Relaxed structures: Zn(0001) on HfO2(101) (tetragonal zirconia structure)

The metal film is strained to fit the substrate, and the learned potential PET-MAD placed it. DFT then relaxed the substrate's upper half and the film's two nearest planes, with the rest of the film rigid.

The interface (12 Hf, 24 O and 28 Zn atoms), relaxed in r2SCAN+rVV10:
64
Lattice="0 -7.1372 0 6.2853 -3.5686 0 0 0 28.3028" pbc="T T F"
O 5.249 -9.108 5.5
O 5.249 -5.54 5.5
O 1.784 -7.182 5.749
O 1.784 -3.613 5.749
Hf 4.037 -7.074 6.448
Hf 0.816 -5.418 6.359
Hf 4.037 -3.506 6.448
Hf 0.816 -1.849 6.359
O 3.204 -8.916 7.045
O 3.204 -5.347 7.045
O 5.906 -7.262 7.266
O 5.906 -3.693 7.266
O 1.049 -5.47 8.417
O 1.049 -1.901 8.417
O 3.783 -7.137 8.719
O 3.783 -3.569 8.719
Hf 6.078 -7.137 9.303
Hf 2.936 -5.353 9.303
Hf 6.078 -3.569 9.303
Hf 2.936 -1.784 9.303
O 5.214 -8.921 9.914
O 5.21 -5.363 9.889
O 1.649 -7.277 10.208
O 1.677 -3.667 10.174
O 3.104 -5.499 11.32
O 3.13 -1.918 11.387
O 5.823 -7.13 11.588
O 5.704 -3.573 11.61
Hf 5.017 -8.856 12.197
Hf 1.872 -7.179 12.244
Hf 4.934 -5.332 12.227
Hf 1.826 -3.592 12.216
O 0.913 -5.404 12.745
O 0.925 -1.798 12.778
O 3.775 -7.225 13.116
O 3.609 -3.878 13.201
Zn 4.154 -6.933 15.228
Zn 3.314 -4.265 15.253
Zn 5.113 -9.408 15.732
Zn 1.535 -6.36 15.741
Zn 5.945 -4.87 15.668
Zn 0.607 -3.82 15.712
Zn 2.368 -1.779 15.789
Zn 3.601 -2.826 17.937
Zn 5.377 -7.875 17.962
Zn 2.733 -7.374 17.978
Zn 0 -6.881 17.953
Zn 4.465 -5.353 17.955
Zn 1.814 -4.834 17.97
Zn 0.872 -2.288 17.967
Zn 5.085 -9.429 20.204
Zn 4.187 -6.88 20.204
Zn 1.493 -6.37 20.204
Zn 5.983 -4.841 20.204
Zn 3.289 -4.331 20.204
Zn 0.595 -3.821 20.204
Zn 2.391 -1.782 20.204
Zn 6.282 -10.448 22.574
Zn 5.384 -7.899 22.574
Zn 2.69 -7.389 22.574
Zn 4.486 -5.35 22.574
Zn 1.792 -4.84 22.574
Zn 3.588 -2.801 22.574
Zn 0.894 -2.292 22.574

The substrate's slab alone (12 Hf and 24 O atoms), relaxed in r2SCAN+rVV10:
36
Lattice="0 -7.1372 0 6.2853 -3.5686 0 0 0 28.3028" pbc="T T F"
O 5.249 -9.108 5.5
O 5.249 -5.54 5.5
O 1.784 -7.182 5.749
O 1.784 -3.613 5.749
Hf 4.037 -7.074 6.448
Hf 0.816 -5.418 6.359
Hf 4.037 -3.506 6.448
Hf 0.816 -1.849 6.359
O 3.204 -8.916 7.045
O 3.204 -5.347 7.045
O 5.906 -7.262 7.266
O 5.906 -3.693 7.266
O 1.049 -5.47 8.417
O 1.049 -1.901 8.417
O 3.783 -7.137 8.719
O 3.783 -3.569 8.719
Hf 6.078 -7.137 9.303
Hf 2.936 -5.353 9.303
Hf 6.078 -3.569 9.303
Hf 2.936 -1.784 9.303
O 5.194 -8.926 9.901
O 5.194 -5.357 9.901
O 1.674 -7.254 10.186
O 1.674 -3.685 10.186
O 3.089 -5.475 11.343
O 3.089 -1.906 11.343
O 5.811 -7.138 11.558
O 5.811 -3.57 11.558
Hf 4.963 -8.871 12.152
Hf 1.898 -7.2 12.246
Hf 4.963 -5.303 12.152
Hf 1.898 -3.631 12.246
O 0.933 -5.398 12.861
O 0.933 -1.83 12.861
O 3.761 -7.31 13.096
O 3.761 -3.742 13.096

The strained film alone (28 Zn atoms), relaxed in r2SCAN+rVV10:
28
Lattice="0 -7.1372 0 6.2853 -3.5686 0 0 0 28.3028" pbc="T T F"
Zn 4.664 -9.311 15.511
Zn 3.766 -6.762 15.511
Zn 1.073 -6.253 15.511
Zn 5.562 -4.723 15.511
Zn 2.868 -4.213 15.511
Zn 0.175 -3.704 15.511
Zn 1.97 -1.664 15.511
Zn 5.864 -10.337 17.823
Zn 4.966 -7.788 17.823
Zn 2.273 -7.279 17.823
Zn 4.069 -5.239 17.823
Zn 1.375 -4.73 17.823
Zn 3.171 -2.69 17.823
Zn 0.477 -2.181 17.823
Zn 4.672 -9.312 20.078
Zn 3.774 -6.763 20.078
Zn 1.08 -6.253 20.078
Zn 5.57 -4.724 20.078
Zn 2.876 -4.214 20.078
Zn 0.182 -3.704 20.078
Zn 1.978 -1.665 20.078
Zn 5.869 -10.332 22.448
Zn 4.971 -7.783 22.448
Zn 2.278 -7.273 22.448
Zn 4.074 -5.234 22.448
Zn 1.38 -4.724 22.448
Zn 3.176 -2.685 22.448
Zn 0.482 -2.175 22.448
